Relaxed structures: FrZnBi

The outermost plane of Bi on both faces of a (11-20) film of FrZnBi was replaced by P, As or Sb. The film has 12 atoms in its cell. They relaxed, at the in-plane lattice that an earlier step gave it.

A (11-20) film of FrZnBi, about 9 Å thick, relaxed in PBEsol:
12
Lattice="6.1152 0 0 0 8.1262 0 0 0 20.0375" pbc="T T F"
Fr 0 4.121 6.24
Bi 3.058 6.628 6.29
Zn 3.058 0.891 7.229
Zn 3.058 5.72 8.779
Fr 0 0.024 8.885
Bi 3.058 2.932 8.858
Fr 0 4.087 11.152
Bi 3.058 6.995 11.18
Zn 3.058 1.657 11.259
Zn 3.058 4.954 12.809
Bi 3.058 2.565 13.747
Fr 0 0.058 13.797

A (11-20) film of FrZnBi, about 9 Å thick, relaxed in r2SCAN:
12
Lattice="6.1152 0 0 0 8.1262 0 0 0 20.0375" pbc="T T F"
Fr 0 4.058 6.091
Bi 3.058 6.665 6.244
Zn 3.058 0.931 7.175
Zn 3.058 5.71 8.735
Fr 0 0.026 8.88
Bi 3.058 2.926 8.863
Fr 0 4.089 11.158
Bi 3.058 6.989 11.175
Zn 3.058 1.647 11.303
Zn 3.058 4.994 12.863
Bi 3.058 2.601 13.794
Fr 0 8.121 13.947

A (11-20) film of FrZnBi, about 9 Å thick, with P for the outermost Bi, relaxed in PBEsol:
12
Lattice="6.1152 0 0 0 8.1262 0 0 0 20.5454" pbc="T T F"
Fr 0 4.581 6.535
P 3.058 6.539 7.021
Zn 3.058 0.531 7.672
Bi 3.058 2.829 8.927
Zn 3.058 5.807 9.162
Fr 0 0.029 9.3
Fr 0 4.092 11.245
Zn 3.058 1.743 11.384
Bi 3.058 6.892 11.619
Zn 3.058 4.594 12.874
P 3.058 2.476 13.524
Fr 0 0.518 14.01

A (11-20) film of FrZnBi, about 9 Å thick, with P for the outermost Bi, relaxed in r2SCAN:
12
Lattice="6.1152 0 0 0 8.1262 0 0 0 20.5454" pbc="T T F"
Fr 0 4.524 6.422
P 3.058 6.585 6.984
Zn 3.058 0.58 7.61
Bi 3.058 2.827 8.953
Zn 3.058 5.788 9.112
Fr 0 0.011 9.262
Fr 0 4.074 11.283
Zn 3.058 1.725 11.434
Bi 3.058 6.89 11.592
Zn 3.058 4.643 12.935
P 3.058 2.521 13.561
Fr 0 0.461 14.123

A (11-20) film of FrZnBi, about 9 Å thick, with As for the outermost Bi, relaxed in PBEsol:
12
Lattice="6.1152 0 0 0 8.1262 0 0 0 20.5454" pbc="T T F"
Fr 0 4.472 6.517
As 3.058 6.562 6.899
Zn 3.058 0.63 7.618
Bi 3.058 2.864 8.982
Zn 3.058 5.767 9.128
Fr 0 0.021 9.244
Fr 0 4.084 11.301
Zn 3.058 1.704 11.418
Bi 3.058 6.927 11.564
Zn 3.058 4.693 12.927
As 3.058 2.499 13.646
Fr 0 0.409 14.029

A (11-20) film of FrZnBi, about 9 Å thick, with As for the outermost Bi, relaxed in r2SCAN:
12
Lattice="6.1152 0 0 0 8.1262 0 0 0 20.5454" pbc="T T F"
Fr 0 4.424 6.392
As 3.058 6.605 6.861
Zn 3.058 0.676 7.557
Bi 3.058 2.856 9.005
Zn 3.058 5.745 9.076
Fr 0 0.009 9.217
Fr 0 4.072 11.329
Zn 3.058 1.682 11.469
Bi 3.058 6.919 11.54
Zn 3.058 4.739 12.988
As 3.058 2.542 13.684
Fr 0 0.361 14.153

A (11-20) film of FrZnBi, about 9 Å thick, with Sb for the outermost Bi, relaxed in PBEsol:
12
Lattice="6.1152 0 0 0 8.1262 0 0 0 20.5454" pbc="T T F"
Fr 0 4.221 6.467
Sb 3.058 6.617 6.661
Zn 3.058 0.832 7.515
Bi 3.058 2.914 9.082
Zn 3.058 5.717 9.063
Fr 0 0.014 9.156
Fr 0 4.077 11.389
Zn 3.058 1.654 11.482
Bi 3.058 6.978 11.463
Zn 3.058 4.895 13.031
Sb 3.058 2.554 13.884
Fr 0 0.158 14.079

A (11-20) film of FrZnBi, about 9 Å thick, with Sb for the outermost Bi, relaxed in r2SCAN:
12
Lattice="6.1152 0 0 0 8.1262 0 0 0 20.5454" pbc="T T F"
Fr 0 4.158 6.319
Sb 3.058 6.657 6.615
Zn 3.058 0.875 7.46
Zn 3.058 5.705 9.014
Fr 0 0.012 9.147
Bi 3.058 2.908 9.095
Fr 0 4.075 11.398
Zn 3.058 1.642 11.531
Bi 3.058 6.972 11.451
Zn 3.058 4.938 13.085
Sb 3.058 2.594 13.93
Fr 0 0.095 14.227
